Relaxed structures from a DFT study of a free-standing 0.57 nm thick (110) film of CuAl2 (I4/mcm); 5 atomic layers, both faces Al-terminated and cut 1.35 Å above the next Al layer, with 4.9 H atoms/nm² adsorbed in an ordered layer on the top face

They can include metastable forms, forms that only their symmetry keeps from distorting, and reference structures, such as a clean host or a free molecule. Many lattices were held, and may come from another functional.

A film (6 Al, 2 Cu and 1 H atoms), relaxed in PBEsol:
9
Lattice="4.7938 0 0 2.3969 4.2391 0 0 0 19.2" pbc="T T F"
Al 2.312 0.792 7.459
Al 2.388 3.542 7.458
Al 4.742 2.167 8.731
Cu 3.545 0.046 9.61
Cu 1.148 0.049 9.67
Al 2.345 2.167 10.347
Al 4.738 0.843 11.754
Al 4.745 3.49 11.753
H 1.137 0.035 12.816

A film (6 Al, 2 Cu and 1 H atoms), relaxed in PBEsol:
9
Lattice="4.7938 0 0 2.3969 4.2391 0 0 0 19.2" pbc="T T F"
Al 2.535 0.669 7.253
Al 2.461 3.423 7.253
Al 4.895 2.046 8.526
Cu 3.697 4.165 9.405
Cu 6.093 4.165 9.467
Al 2.498 2.046 10.146
Al 4.897 0.722 11.55
Al 4.893 3.369 11.55
H 6.093 4.165 12.617

A film (6 Al, 2 Cu and 1 H atoms), relaxed in r2SCAN:
9
Lattice="4.7938 0 0 2.3969 4.2391 0 0 0 19.2" pbc="T T F"
Al 2.538 0.677 7.272
Al 2.458 3.414 7.272
Al 4.895 2.046 8.538
Cu 3.697 4.165 9.428
Cu 6.093 4.165 9.472
Al 2.498 2.046 10.079
Al 4.892 0.729 11.555
Al 4.898 3.362 11.555
H 6.093 4.165 12.597

A film (6 Al, 2 Cu and 1 H atoms), relaxed in PBEsol:
9
Lattice="4.7938 0 0 2.3969 4.2391 0 0 0 19.2" pbc="T T F"
Al 2.41 0.763 7.416
Al 2.41 3.491 7.416
Al 4.807 2.127 8.755
Cu 1.212 0.008 9.583
Cu 3.609 0.008 9.583
Al 2.41 2.127 10.211
Al 4.807 0.569 11.758
Al 4.807 3.685 11.758
H 4.807 2.127 12.537

A film (6 Al, 2 Cu and 1 H atoms), relaxed in r2SCAN:
9
Lattice="4.7938 0 0 2.3969 4.2391 0 0 0 19.2" pbc="T T F"
Al 2.41 0.762 7.43
Al 2.41 3.492 7.43
Al 4.807 2.127 8.755
Cu 1.212 0.008 9.62
Cu 3.609 0.008 9.62
Al 2.41 2.127 10.089
Al 4.807 0.533 11.81
Al 4.807 3.721 11.81
H 4.807 2.127 12.453
